Relaxed structures from a DFT study of randomly placed Al vacancies in Al2Y (Fd-3m); 5.9 per 100 lattice sites, or 9% of the Al sites

They can include metastable forms, forms that only their symmetry keeps from distorting, and reference structures, such as a clean host or a free molecule. Many lattices were held, and may come from another functional. Learned potentials proposed many of the starting structures, and made any amorphous part.

A periodic cell (124 Al and 68 Y atoms), relaxed in PBEsol with the lattice free:
192
Lattice="3.9067 -11.6747 7.7738 -11.6565 -7.7558 -3.8778 7.8199 -7.7983 -15.5732" pbc="T T T"
Y -1.95 -13.595 -17.532
Al 1.01 -12.675 -16.583
Al -2.871 -16.508 -16.544
Al -4.842 -14.555 -16.539
Y 0.033 -15.586 -15.584
Y 3.898 -11.715 -15.537
Al -0.905 -20.395 -14.587
Al 1.059 -18.45 -14.6
Al -2.838 -14.55 -14.595
Al 0.985 -10.731 -14.611
Y 2.008 -13.594 -13.657
Y -1.87 -17.468 -13.637
Y -5.78 -13.611 -13.602
Y 5.87 -9.73 -13.649
Al -2.862 -20.404 -12.651
Al 2.964 -18.46 -12.683
Al 1.059 -16.523 -12.679
Al 6.849 -14.609 -12.67
Al -0.92 -14.541 -12.679
Al 4.911 -12.661 -12.658
Al -2.849 -12.628 -12.676
Al 2.959 -10.697 -12.659
Al -0.922 -22.355 -12.649
Al 1.011 -8.732 -12.633
Y 0.033 -19.443 -11.67
Y -3.85 -15.557 -11.663
Y 3.94 -15.564 -11.669
Y 7.826 -11.682 -11.693
Y 0.05 -11.644 -11.657
Y 3.954 -7.812 -11.685
Al -0.948 -24.31 -10.679
Al 1.012 -22.351 -10.707
Al 2.96 -20.418 -10.711
Al -2.862 -18.459 -10.704
Al 4.915 -18.508 -10.732
Al 6.851 -16.552 -10.717
Al -0.911 -16.506 -10.734
Al 1.019 -14.578 -10.72
Al 8.795 -14.604 -10.717
Al -4.803 -12.634 -10.714
Al 2.962 -12.647 -10.711
Al -2.877 -10.662 -10.702
Al 4.906 -10.7 -10.714
Al -0.91 -8.723 -10.703
Al 6.866 -8.749 -10.707
Y 5.902 -21.395 -9.771
Y -1.891 -21.351 -9.729
Y 2.01 -17.502 -9.741
Y 9.768 -17.5 -9.717
Y -1.904 -13.589 -9.744
Y 5.881 -13.62 -9.746
Y 1.989 -9.753 -9.732
Y -5.813 -9.71 -9.703
Al 1.019 -20.418 -8.755
Al 8.818 -20.444 -8.777
Al -0.913 -18.456 -8.759
Al 6.846 -18.501 -8.762
Al -2.869 -16.513 -8.758
Al 4.91 -16.545 -8.766
Al 2.961 -14.591 -8.763
Al -6.809 -12.586 -8.755
Al 1.011 -12.637 -8.763
Al -0.942 -10.683 -8.75
Al 6.847 -10.705 -8.769
Al 4.894 -8.759 -8.768
Al 2.919 -6.809 -8.789
Al 2.964 -22.391 -8.735
Al -4.843 -14.557 -8.747
Al -2.898 -8.747 -8.745
Y 0.046 -23.328 -7.791
Y 3.94 -19.474 -7.787
Y -3.831 -19.445 -7.759
Y 0.048 -15.55 -7.789
Y 7.82 -15.57 -7.825
Y -3.88 -11.656 -7.784
Y 3.931 -11.677 -7.785
Y 0.028 -7.768 -7.758
Al -2.868 -22.382 -6.824
Al 6.854 -20.458 -6.846
Al -0.917 -20.413 -6.805
Al 1.037 -18.474 -6.796
Al 8.794 -18.47 -6.8
Al -4.819 -16.52 -6.795
Al 2.966 -16.531 -6.809
Al -2.878 -14.58 -6.809
Al 4.915 -14.595 -6.818
Al 6.85 -12.652 -6.826
Al -0.937 -12.636 -6.816
Al -6.809 -10.67 -6.806
Al 1.011 -10.692 -6.817
Al 2.952 -8.753 -6.812
Al -4.833 -8.747 -6.791
Al -2.902 -6.79 -6.808
Al 4.881 -6.805 -6.837
Y 1.974 -21.382 -5.856
Y -1.893 -17.499 -5.866
Y 5.859 -17.516 -5.879
Y 1.97 -5.87 -5.852
Y -5.794 -13.621 -5.798
Y 1.992 -13.615 -5.844
Y -9.699 -9.721 -5.828
Y -1.915 -9.728 -5.843
Y 5.878 -9.734 -5.832
Al -0.906 -22.339 -4.866
Al -6.771 -16.519 -4.855
Al 1.02 -16.529 -4.871
Al -0.926 -14.587 -4.873
Al 6.889 -14.626 -4.884
Al 4.921 -12.662 -4.864
Al -2.877 -12.633 -4.871
Al -4.848 -10.713 -4.86
Al 2.963 -10.7 -4.869
Al 1.004 -8.75 -4.868
Al -0.953 -6.82 -4.863
Al -2.868 -20.395 -4.84
Al -4.786 -18.485 -4.809
Al 3 -18.477 -4.845
Al -6.78 -8.701 -4.812
Al -2.946 -4.882 -4.814
Y -3.762 -23.304 -3.941
Y 0.095 -19.445 -3.888
Y -3.848 -15.539 -3.888
Y 3.948 -15.547 -3.886
Y 0.047 -11.67 -3.903
Y -7.773 -11.63 -3.904
Y -11.633 -7.779 -3.855
Y -3.84 -7.824 -3.859
Y 3.902 -7.77 -3.902
Y -0.054 -3.922 -3.856
Al 6.861 -16.572 -2.961
Al 2.919 -4.835 -2.952
Al -4.841 -20.457 -2.865
Al -0.959 -16.559 -2.914
Al -6.756 -14.584 -2.877
Al 1.02 -14.605 -2.906
Al -4.826 -12.674 -2.883
Al 2.954 -12.646 -2.923
Al -2.878 -10.714 -2.916
Al 4.914 -10.714 -2.904
Al -0.962 -8.76 -2.9
Al -8.715 -8.701 -2.91
Al 0.985 -6.813 -2.91
Y -5.815 -17.553 -1.958
Y 1.925 -17.511 -1.96
Y -1.862 -13.634 -1.987
Y 5.846 -13.646 -1.965
Y -5.81 -9.766 -1.953
Y -1.914 -5.817 -1.956
Y 1.978 -9.737 -1.943
Al -0.974 -18.446 -0.981
Al 4.919 -16.537 -0.981
Al 2.978 -14.608 -0.952
Al -6.764 -12.661 -0.966
Al 1.011 -12.638 -0.982
Al -8.72 -10.693 -0.973
Al -0.95 -10.719 -0.978
Al -4.889 -6.804 -1.014
Al 2.948 -6.801 -0.969
Al 0.976 -4.878 -0.962
Al -0.991 -2.897 -0.989
Al -2.9 -16.45 -0.932
Al -2.937 -8.778 -0.93
Y -7.778 -15.56 0.017
Y 0.088 -15.554 0.029
Y -3.859 -11.682 -0.011
Y 3.922 -11.66 0.009
Y -0.008 -7.794 0.003
Y -3.857 -19.354 0.086
Al -6.772 -18.481 0.979
Al 2.968 -16.513 0.979
Al -4.823 -16.442 0.957
Al -0.973 -12.699 0.979
Al 0.977 -10.725 0.982
Al 2.942 -8.784 0.989
Al -2.959 -6.838 0.956
Al -0.988 -4.868 0.953
Al 0.993 -2.914 0.97
Y -1.893 -17.525 1.91
Y 1.948 -13.613 1.912
Y -1.9 -9.748 1.95
Y 1.97 -5.852 1.948
Y -5.875 -13.581 1.984
Al -4.815 -18.441 2.947
Al -6.816 -16.521 2.934
Al -0.987 -14.621 2.926
Al -2.916 -12.669 2.876
Al 4.885 -12.738 2.923
Al 0.987 -8.773 2.919
Al 2.947 -10.757 2.961
Y -3.937 -15.51 3.916
Y -0.001 -11.68 3.9
Al 0.968 -14.583 4.858

A periodic cell (124 Al and 68 Y atoms), relaxed in PBEsol with the lattice free:
192
Lattice="7.7533 -11.6433 3.9221 -15.5753 -3.95 3.8533 -0.073 -7.7749 -15.5805" pbc="T T T"
Y -2.007 -9.767 -13.667
Al -2.945 -12.689 -12.715
Al -4.914 -10.714 -12.681
Al 0.91 -8.743 -12.678
Y 3.876 -15.537 -11.674
Y -7.822 -11.685 -11.699
Y -0.055 -11.682 -11.682
Y -3.961 -7.819 -11.7
Al -1.017 -16.532 -10.761
Al -12.691 -12.711 -10.774
Al -10.77 -10.771 -10.767
Al -1.023 -8.733 -10.754
Al 4.821 -18.487 -10.658
Al -6.878 -14.619 -10.726
Al 0.918 -14.625 -10.729
Al -4.908 -12.669 -10.74
Al 2.865 -12.637 -10.694
Al -2.976 -10.71 -10.733
Al -8.808 -8.784 -10.731
Y -5.916 -17.52 -9.763
Y -5.906 -9.744 -9.756
Y 1.896 -17.515 -9.706
Y -9.792 -13.667 -9.734
Y -2.012 -13.616 -9.742
Y 1.896 -9.736 -9.732
Y -1.997 -5.833 -9.724
Al 0.89 -20.424 -8.757
Al -8.8 -18.567 -8.764
Al -1.054 -18.486 -8.774
Al -10.747 -16.593 -8.768
Al 4.844 -16.552 -8.756
Al -2.983 -16.548 -8.789
Al -12.718 -14.628 -8.79
Al -4.913 -14.608 -8.768
Al 2.871 -14.598 -8.758
Al -6.869 -12.67 -8.786
Al 0.909 -12.652 -8.772
Al -8.818 -10.733 -8.793
Al -1.033 -10.701 -8.772
Al -10.766 -8.807 -8.807
Al -2.981 -8.764 -8.78
Al -4.936 -6.808 -8.78
Y -3.94 -19.488 -7.792
Y -7.848 -15.605 -7.803
Y -0.059 -15.575 -7.84
Y -11.734 -11.703 -7.828
Y -3.97 -11.666 -7.815
Y 3.836 -11.644 -7.763
Y -7.846 -7.787 -7.814
Y -0.064 -7.766 -7.798
Al -6.884 -18.537 -6.863
Al -14.676 -10.766 -6.879
Al -8.797 -20.504 -6.833
Al 0.894 -18.475 -6.815
Al -4.929 -16.558 -6.832
Al 2.846 -16.527 -6.812
Al -10.772 -14.625 -6.839
Al -2.956 -14.6 -6.794
Al 4.79 -14.572 -6.799
Al -8.822 -12.675 -6.838
Al -1.041 -12.67 -6.795
Al -6.875 -10.718 -6.832
Al 0.911 -10.682 -6.82
Al -12.706 -8.794 -6.838
Al -4.93 -8.764 -6.833
Al 2.843 -8.733 -6.81
Al -2.975 -6.815 -6.839
Al -1.031 -4.854 -6.829
Y -2.028 -17.538 -5.857
Y -5.893 -13.65 -5.858
Y -5.885 -5.853 -5.861
Y -5.924 -21.412 -5.819
Y -9.807 -17.539 -5.833
Y 1.895 -13.593 -5.84
Y -9.79 -9.76 -5.848
Y -2.008 -9.734 -5.833
Al -4.939 -18.497 -4.879
Al -6.883 -16.572 -4.891
Al 0.852 -16.489 -4.87
Al -8.826 -14.615 -4.887
Al -10.77 -12.664 -4.877
Al -2.951 -12.662 -4.864
Al 4.783 -12.612 -4.853
Al -12.718 -10.743 -4.894
Al -4.92 -10.726 -4.882
Al -14.643 -8.784 -4.889
Al -6.888 -8.773 -4.874
Al -8.813 -6.824 -4.882
Al -1.029 -6.799 -4.878
Al -2.975 -4.858 -4.898
Al 6.73 -14.559 -4.845
Al 2.841 -10.663 -4.845
Al 0.897 -8.725 -4.828
Y -7.85 -19.45 -3.912
Y -3.994 -15.579 -3.888
Y 3.787 -15.536 -3.895
Y -7.838 -11.713 -3.946
Y -0.048 -11.631 -3.89
Y -11.727 -7.82 -3.939
Y -3.95 -7.782 -3.944
Y -0.017 -3.91 -3.909
Al -6.856 -6.808 -2.956
Al -4.903 -4.859 -2.953
Al -2.927 -2.893 -2.955
Al -3.008 -18.48 -2.913
Al -8.833 -16.559 -2.939
Al -1.057 -16.5 -2.932
Al -6.882 -14.605 -2.932
Al 0.854 -14.567 -2.932
Al -4.94 -12.651 -2.931
Al 2.834 -12.613 -2.904
Al -10.745 -10.698 -2.872
Al -2.994 -10.662 -2.891
Al 4.786 -10.663 -2.891
Al -8.84 -8.813 -2.862
Al -1.076 -8.73 -2.883
Al 0.908 -6.744 -2.874
Y -9.814 -13.658 -1.965
Y 5.722 -13.6 -1.983
Y -13.712 -9.766 -1.964
Y -5.917 -9.74 -1.977
Y -2.017 -5.796 -2.034
Y -5.934 -17.515 -1.926
Y -2.033 -13.579 -1.905
Y 1.856 -9.675 -1.894
Y -9.781 -5.839 -1.946
Al -3.02 -16.541 -0.957
Al -4.958 -14.577 -0.966
Al 2.821 -14.568 -0.984
Al -6.917 -12.629 -0.981
Al 0.892 -12.585 -0.955
Al -1.076 -10.65 -0.96
Al -4.872 -6.852 -0.999
Al -12.715 -6.834 -0.977
Al 2.863 -6.759 -0.951
Al -6.836 -4.897 -0.977
Al -0.938 -2.97 -0.992
Y -7.873 -15.561 -0.037
Y -0.089 -15.54 0.007
Y -11.778 -11.74 -0.019
Y -3.983 -11.693 0.001
Y 3.837 -11.656 -0.009
Y -7.739 -7.782 -0.028
Y -0.014 -7.771 -0.008
Y -3.922 -3.946 -0.025
Y 0.045 -0.112 -0.019
Al -8.836 -12.652 0.947
Al -6.892 -10.714 0.934
Al -12.679 -8.796 0.942
Al -4.852 -8.747 0.942
Al -10.705 -6.874 0.942
Al -2.902 -6.828 0.916
Al 0.973 -3.021 0.944
Al -6.815 -2.935 0.948
Al -6.898 -18.466 1.001
Al -4.964 -16.553 1
Al -2.989 -14.583 0.97
Al -1.03 -12.632 0.979
Al 0.926 -10.649 1.035
Al 2.866 -8.747 1.037
Al -8.798 -4.894 0.985
Y -13.593 -5.855 1.945
Y -5.856 -5.834 1.949
Y -5.88 -13.624 1.968
Y 1.91 -13.596 1.952
Y -9.774 -9.745 1.983
Y -1.99 -9.732 1.953
Y 5.796 -9.715 1.999
Y 2.009 -5.82 2.002
Al -8.795 -14.682 2.924
Al -1.016 -14.579 2.925
Al -10.774 -12.695 2.92
Al -2.983 -12.657 2.935
Al 4.865 -12.654 2.912
Al -4.919 -10.724 2.895
Al 2.903 -10.681 2.937
Al -6.827 -8.753 2.883
Al -8.796 -6.814 2.9
Al -0.926 -6.823 2.885
Y -7.846 -11.724 3.832
Y -3.91 -15.608 3.857
Y -0.041 -11.707 3.905
Y -11.664 -7.867 3.873
Y -3.876 -7.815 3.876
Al -6.874 -14.679 4.834
Al -4.955 -12.689 4.893
Al 2.919 -12.652 4.859
Al -10.716 -10.749 4.851
Al -2.947 -10.722 4.862
Al -8.755 -8.8 4.853
Y -1.991 -13.615 5.837
Al -4.884 -14.623 6.814

A periodic cell (124 Al and 68 Y atoms), relaxed in PBEsol with the lattice free:
192
Lattice="-0.0167 15.5534 -0.0175 3.8687 -3.8749 -15.5588 -15.573 -3.8673 -3.916" pbc="T T T"
Y -11.685 0.041 -19.473
Al -10.733 -2.858 -18.531
Al -8.761 -0.887 -18.521
Al -10.694 4.936 -18.532
Y -9.779 2.012 -17.562
Y -9.753 -5.766 -17.537
Y -5.867 -1.934 -17.503
Y -5.858 5.835 -17.538
Al -8.791 -2.884 -16.559
Al -10.73 -0.938 -16.565
Al -4.891 1.007 -16.557
Al -6.83 2.911 -16.586
Al -8.784 4.928 -16.599
Al -1.027 4.965 -16.57
Al -10.708 6.845 -16.598
Al -4.883 8.741 -16.568
Al -6.812 -4.833 -16.524
Al -1.005 -2.891 -16.532
Al -2.962 -0.956 -16.514
Y -3.901 -3.893 -15.587
Y -11.723 -3.85 -15.591
Y -7.83 0.036 -15.607
Y -0.026 0.017 -15.577
Y -11.722 3.91 -15.581
Y -3.914 3.926 -15.553
Y -7.798 7.809 -15.582
Y 3.842 -3.876 -15.549
Y 0.02 7.813 -15.534
Al -8.791 -4.829 -14.616
Al -6.84 -2.852 -14.58
Al 0.951 -2.882 -14.592
Al -4.911 -0.957 -14.581
Al 2.911 -0.961 -14.612
Al -12.683 -0.936 -14.619
Al -10.725 1.009 -14.624
Al -2.932 1.013 -14.578
Al -0.991 2.928 -14.603
Al -8.794 2.961 -14.639
Al -6.81 4.858 -14.612
Al 0.968 4.852 -14.617
Al -12.667 6.835 -14.639
Al -4.877 6.838 -14.638
Al 2.927 6.838 -14.612
Al -2.948 8.736 -14.642
Al -10.739 8.777 -14.637
Al -1.007 10.715 -14.602
Y -9.788 -1.918 -13.66
Y -5.867 1.959 -13.66
Y -9.749 5.864 -13.663
Y -1.99 -1.946 -13.621
Y 1.958 1.956 -13.629
Y -1.94 5.843 -13.641
Y 1.929 9.75 -13.618
Y -5.893 9.777 -13.61
Al -10.727 -4.836 -12.666
Al -12.698 -2.898 -12.683
Al 0.917 -0.924 -12.653
Al -8.748 0.958 -12.677
Al -10.723 2.921 -12.658
Al -12.674 4.884 -12.676
Al 2.893 4.872 -12.656
Al -6.815 6.842 -12.674
Al 0.953 6.829 -12.666
Al -8.797 8.767 -12.678
Al -0.993 8.78 -12.666
Al -2.993 10.707 -12.672
Al -4.918 -2.851 -12.646
Al 2.892 -2.876 -12.637
Al -2.909 2.932 -12.633
Al -4.851 4.859 -12.638
Y -7.817 -3.883 -11.719
Y -11.677 0.002 -11.707
Y -3.899 0.046 -11.663
Y -7.787 3.897 -11.697
Y 0.002 3.924 -11.698
Y -11.705 7.784 -11.691
Y -3.906 7.796 -11.739
Y -0.045 11.704 -11.69
Al -6.813 0.963 -10.753
Al -12.669 -4.851 -10.704
Al -10.72 -2.904 -10.721
Al -2.953 -2.905 -10.695
Al -8.764 -0.956 -10.742
Al -0.996 -0.932 -10.731
Al 0.915 0.989 -10.734
Al -12.697 2.92 -10.685
Al -4.849 2.971 -10.7
Al -10.726 4.878 -10.733
Al -8.798 6.823 -10.726
Al -1.04 6.784 -10.725
Al -6.843 8.793 -10.697
Al 0.928 8.755 -10.712
Al -4.93 10.711 -10.683
Y -13.645 -1.915 -9.771
Y -9.761 2 -9.757
Y -13.638 5.866 -9.769
Y -9.78 9.743 -9.777
Y -1.997 9.716 -9.753
Y 1.937 -1.95 -9.711
Y -5.835 -1.915 -9.71
Y -1.971 1.944 -9.704
Y 1.908 5.828 -9.726
Y -5.898 5.871 -9.728
Al -8.762 -2.94 -8.777
Al -10.737 -0.957 -8.767
Al -2.941 -0.965 -8.755
Al -12.69 0.972 -8.759
Al -4.88 0.992 -8.756
Al -6.832 2.914 -8.783
Al 0.949 2.936 -8.751
Al -8.774 4.874 -8.779
Al -1.03 4.869 -8.796
Al -10.76 6.813 -8.755
Al -2.954 6.808 -8.803
Al -12.687 8.73 -8.754
Al -4.927 8.789 -8.772
Al 0.942 10.695 -8.768
Al -1.005 12.654 -8.785
Y -11.687 -3.929 -7.791
Y -7.806 -0.01 -7.832
Y -0.016 0.01 -7.798
Y -11.656 3.877 -7.779
Y -7.833 7.76 -7.806
Y -0.009 7.801 -7.83
Y -3.908 11.672 -7.78
Y -3.923 3.897 -7.735
Al -6.838 -2.948 -6.854
Al -14.595 4.859 -6.859
Al -14.582 -2.869 -6.83
Al -4.872 -0.987 -6.792
Al -10.745 0.974 -6.82
Al -2.946 0.995 -6.793
Al -8.78 2.916 -6.823
Al -0.985 2.92 -6.812
Al -6.818 4.866 -6.803
Al 0.942 4.896 -6.806
Al -4.894 6.829 -6.822
Al -10.761 8.717 -6.832
Al -2.937 8.736 -6.839
Al -8.799 10.696 -6.847
Al -1.013 10.693 -6.816
Al 0.934 12.638 -6.823
Y -5.864 1.935 -5.854
Y -13.669 1.98 -5.861
Y -9.722 5.833 -5.884
Y -1.987 5.835 -5.904
Y -13.663 9.787 -5.907
Y -9.73 -1.898 -5.848
Y -1.954 -1.929 -5.838
Y -5.865 9.716 -5.839
Al -14.58 6.825 -4.968
Al -12.662 -2.897 -4.879
Al -6.837 -0.985 -4.889
Al 0.948 -0.975 -4.874
Al -14.574 -0.949 -4.92
Al -8.766 0.991 -4.878
Al -0.979 0.978 -4.874
Al -12.633 4.914 -4.905
Al -6.823 6.848 -4.875
Al -8.793 8.741 -4.907
Al -0.957 8.709 -4.887
Al -10.752 10.704 -4.878
Al -2.961 10.68 -4.856
Al -10.702 2.966 -4.85
Al -2.928 2.953 -4.84
Al -4.855 4.867 -4.847
Al -4.9 12.607 -4.847
Y -7.879 11.679 -3.98
Y -11.688 0.039 -3.873
Y -3.904 0.014 -3.883
Y -7.733 3.898 -3.901
Y -0.032 3.881 -3.906
Y -11.673 7.796 -3.906
Y -3.876 7.765 -3.921
Y -0.067 11.649 -3.913
Al -0.979 6.796 -2.962
Al -10.759 12.629 -2.96
Al -8.779 -0.972 -2.939
Al -0.979 -0.97 -2.917
Al -6.805 0.99 -2.932
Al -4.839 2.96 -2.917
Al -8.769 6.811 -2.938
Al -6.799 8.836 -2.914
Al -2.972 12.611 -2.933
Y -1.943 1.921 -1.952
Y -5.879 5.885 -1.958
Y -5.852 13.646 -1.971
Y -1.951 9.723 -1.946
Al -1.015 4.87 -1.01
Al -2.917 6.805 -1.036
Al -0.97 12.648 -0.989
Al -2.932 14.586 -0.986
